Relaxed surfaces of IrZnCu2 (C2/m)

Miller indices refer to the conventional cell with roughly a = 4.5 Å, b = 7.9 Å, c = 8.6 Å, beta = 100.1°. A slab's termination, or an adsorbate's site, needn't be the most stable one. Unless it was free, the lattice is the bulk crystal's, which may come from another functional.

A (001) slab (6 Cu, 3 Ir and 3 Zn atoms), relaxed in RPBE with the first 6 atoms held:
12
Lattice="4.6679 0 0 -2.3339 4.0561 0 0 0 20.8453" pbc="T T F"
Zn 3.175 0 5.747
Cu 0.826 1.351 5.949
Cu -1.508 2.705 5.949
Zn 1.545 0 8.049
Cu -0.768 1.352 8.018
Cu 1.566 2.704 8.018
Ir 4.661 0 10.224
Ir 2.348 1.355 10.225
Ir 0.014 2.701 10.225
Cu 0.785 1.348 12.386
Cu -1.549 2.708 12.386
Zn 3.12 0 12.495

A (001) slab with O added as an adsorbate (18 Cu, 9 Ir, 1 O and 9 Zn atoms), relaxed in RPBE with the first 18 atoms held:
37
Lattice="-7.0018 4.0561 0 -7.0018 -4.0561 0 0 0 20.8453" pbc="T T F"
Zn -10.89 0 5.86
Zn -6.222 0 5.86
Zn -1.554 0 5.86
Cu -6.222 -2.707 5.952
Cu -8.556 -1.349 5.952
Cu -3.889 -1.349 5.952
Cu -8.556 1.349 5.952
Cu -3.889 1.349 5.952
Cu -6.222 2.707 5.952
Ir -9.336 -2.691 8.119
Ir -4.668 -2.691 8.119
Ir -7.002 -1.365 8.119
Ir -9.336 0 8.119
Ir -4.668 0 8.119
Ir 0 0 8.119
Ir -7.002 1.365 8.119
Ir -9.336 2.691 8.119
Ir -4.668 2.691 8.119
Cu -7.789 -2.72 10.345
Cu -10.094 -1.344 10.342
Cu -5.441 -1.347 10.335
Zn -12.463 0.014 10.302
Zn -7.781 -0.009 10.299
Zn -3.123 0.004 10.276
Cu -10.121 1.333 10.309
Cu -5.473 1.307 10.349
Cu -7.776 2.71 10.313
Cu -8.557 1.399 12.338
Cu -8.607 -1.366 12.445
Cu -3.795 -1.357 12.352
Cu -3.831 1.354 12.367
Cu -6.193 2.717 12.372
Cu -6.155 -2.775 12.452
Zn -10.852 -0.008 12.533
Zn -1.549 -0.074 12.578
Zn -6.034 0.169 12.737
O -6.97 -1.336 13.476

A (001) slab with O added as an adsorbate (18 Cu, 9 Ir, 1 O and 9 Zn atoms), relaxed in RPBE with the first 18 atoms held:
37
Lattice="-7.0018 4.0561 0 -7.0018 -4.0561 0 0 0 20.8453" pbc="T T F"
Zn -10.89 0 5.86
Zn -6.222 0 5.86
Zn -1.554 0 5.86
Cu -6.222 -2.707 5.952
Cu -8.556 -1.349 5.952
Cu -3.889 -1.349 5.952
Cu -8.556 1.349 5.952
Cu -3.889 1.349 5.952
Cu -6.222 2.707 5.952
Ir -9.336 -2.691 8.119
Ir -4.668 -2.691 8.119
Ir -7.002 -1.365 8.119
Ir -9.336 0 8.119
Ir -4.668 0 8.119
Ir 0 0 8.119
Ir -7.002 1.365 8.119
Ir -9.336 2.691 8.119
Ir -4.668 2.691 8.119
Cu -7.758 -2.715 10.342
Cu -5.457 -1.362 10.349
Zn -12.448 0 10.3
Zn -7.782 0 10.269
Zn -3.118 0 10.254
Cu -5.457 1.362 10.349
Cu -7.758 2.715 10.342
Cu -10.132 -1.323 10.351
Cu -10.132 1.323 10.351
Cu -8.472 -1.357 12.363
Cu -3.799 -1.303 12.355
Cu -3.8 1.303 12.354
Cu -8.471 1.358 12.363
Cu -6.198 -2.66 12.475
Zn -1.548 0 12.548
Cu -6.197 2.66 12.475
Zn -6.145 0 12.558
Zn -10.588 0.001 12.775
O -12.353 0 13.538

A (001) slab with O added as an adsorbate (18 Cu, 9 Ir, 1 O and 9 Zn atoms), relaxed in RPBE with the first 18 atoms held:
37
Lattice="-7.0018 4.0561 0 -7.0018 -4.0561 0 0 0 20.8453" pbc="T T F"
Zn -10.89 0 5.86
Zn -6.222 0 5.86
Zn -1.554 0 5.86
Cu -6.222 -2.707 5.952
Cu -8.556 -1.349 5.952
Cu -3.889 -1.349 5.952
Cu -8.556 1.349 5.952
Cu -3.889 1.349 5.952
Cu -6.222 2.707 5.952
Ir -9.336 -2.691 8.119
Ir -4.668 -2.691 8.119
Ir -7.002 -1.365 8.119
Ir -9.336 0 8.119
Ir -4.668 0 8.119
Ir 0 0 8.119
Ir -7.002 1.365 8.119
Ir -9.336 2.691 8.119
Ir -4.668 2.691 8.119
Cu -7.773 -2.706 10.339
Cu -10.118 -1.339 10.295
Cu -5.454 -1.338 10.322
Zn -12.455 0.027 10.305
Zn -7.763 -0.005 10.308
Zn -3.139 -0.006 10.305
Cu -5.46 1.329 10.348
Cu -10.117 1.363 10.34
Cu -7.787 2.726 10.3
Cu -8.575 -1.338 12.356
Cu -8.532 1.387 12.364
Cu -3.841 1.425 12.355
Cu -6.194 2.749 12.364
Cu -6.216 -2.719 12.457
Cu -3.798 -1.346 12.455
Zn -10.796 -0.033 12.548
Zn -1.506 0.026 12.543
Zn -6.285 0.232 12.798
O -5.411 -1.316 13.534

A (001) slab with CO added as an adsorbate (1 C, 18 Cu, 9 Ir, 1 O and 9 Zn atoms), relaxed in RPBE with the first 18 atoms held:
38
Lattice="-7.0018 4.0561 0 -7.0018 -4.0561 0 0 0 20.8453" pbc="T T F"
Zn -10.828 0 5.747
Zn -6.16 0 5.747
Zn -1.493 0 5.747
Cu -6.176 -2.705 5.949
Cu -8.51 -1.351 5.949
Cu -3.842 -1.351 5.949
Cu -8.51 1.351 5.949
Cu -3.842 1.351 5.949
Cu -6.176 2.705 5.949
Cu -7.769 -2.704 8.018
Cu -10.103 -1.352 8.018
Cu -5.435 -1.352 8.018
Zn -12.458 0 8.049
Zn -7.79 0 8.049
Zn -3.123 0 8.049
Cu -10.103 1.352 8.018
Cu -5.435 1.352 8.018
Cu -7.769 2.704 8.018
Ir -11.653 -1.356 10.228
Ir -4.674 0.002 10.201
Ir -0.008 0.001 10.226
Ir -11.657 1.355 10.196
Ir -6.991 1.35 10.222
Ir -9.321 2.699 10.197
Ir -9.323 -2.704 10.28
Ir -6.989 -1.357 10.273
Ir -9.342 -0.001 10.272
Cu -6.18 -2.74 12.384
Cu -3.887 -1.349 12.374
Cu -3.938 1.326 12.387
Cu -8.545 1.395 12.385
Cu -6.22 2.702 12.398
Cu -8.554 -1.351 12.468
Zn -1.548 -0.077 12.465
Zn -10.939 0.038 12.464
Zn -6.169 0.032 12.471
C -8.571 -1.39 14.318
O -8.578 -1.401 15.47

A (001) slab with CO added as an adsorbate (1 C, 18 Cu, 9 Ir, 1 O and 9 Zn atoms), relaxed in RPBE with the first 18 atoms held:
38
Lattice="-7.0018 4.0561 0 -7.0018 -4.0561 0 0 0 20.8453" pbc="T T F"
Zn -10.89 0 5.86
Zn -6.222 0 5.86
Zn -1.554 0 5.86
Cu -6.222 -2.707 5.952
Cu -8.556 -1.349 5.952
Cu -3.889 -1.349 5.952
Cu -8.556 1.349 5.952
Cu -3.889 1.349 5.952
Cu -6.222 2.707 5.952
Ir -9.336 -2.691 8.119
Ir -4.668 -2.691 8.119
Ir -7.002 -1.365 8.119
Ir -9.336 0 8.119
Ir -4.668 0 8.119
Ir 0 0 8.119
Ir -7.002 1.365 8.119
Ir -9.336 2.691 8.119
Ir -4.668 2.691 8.119
Cu -7.786 -2.708 10.312
Cu -10.11 -1.342 10.312
Zn -12.453 -0.002 10.287
Zn -7.791 -0.009 10.273
Zn -3.127 -0.022 10.32
Cu -5.452 1.342 10.327
Cu -7.781 2.711 10.328
Cu -5.428 -1.344 10.366
Cu -10.127 1.362 10.37
Cu -6.205 -2.724 12.37
Cu -8.513 -1.354 12.372
Cu -8.475 1.328 12.368
Cu -3.854 1.401 12.359
Cu -6.176 2.702 12.384
Cu -3.853 -1.365 12.493
Zn -10.827 -0.048 12.541
Zn -6.224 0.023 12.534
Zn -1.429 0.03 12.519
C -3.809 -1.267 14.357
O -3.785 -1.219 15.51

A (001) slab with CO added as an adsorbate (1 C, 18 Cu, 9 Ir, 1 O and 9 Zn atoms), relaxed in RPBE with the first 18 atoms held:
38
Lattice="-7.0018 4.0561 0 -7.0018 -4.0561 0 0 0 20.8453" pbc="T T F"
Zn -10.828 0 5.747
Zn -6.16 0 5.747
Zn -1.493 0 5.747
Cu -6.176 -2.705 5.949
Cu -8.51 -1.351 5.949
Cu -3.842 -1.351 5.949
Cu -8.51 1.351 5.949
Cu -3.842 1.351 5.949
Cu -6.176 2.705 5.949
Cu -7.769 -2.704 8.018
Cu -10.103 -1.352 8.018
Cu -5.435 -1.352 8.018
Zn -12.458 0 8.049
Zn -7.79 0 8.049
Zn -3.123 0 8.049
Cu -10.103 1.352 8.018
Cu -5.435 1.352 8.018
Cu -7.769 2.704 8.018
Ir -9.329 -2.697 10.208
Ir -6.991 -1.35 10.233
Ir -2.324 -1.346 10.204
Ir -9.349 0.008 10.244
Ir -0.005 -0.002 10.215
Ir -11.652 1.354 10.244
Ir -4.661 2.694 10.216
Ir -4.672 -0.014 10.253
Ir -7.005 1.356 10.255
Cu -6.21 -2.695 12.393
Cu -8.554 -1.336 12.391
Cu -3.882 1.338 12.388
Cu -6.232 2.706 12.39
Cu -3.863 -1.362 12.466
Zn -10.946 -0.111 12.463
Zn -6.219 0.002 12.505
Zn -1.49 0.119 12.455
Cu -8.586 1.378 12.465
C -9.743 2.002 13.977
O -9.744 2 15.149
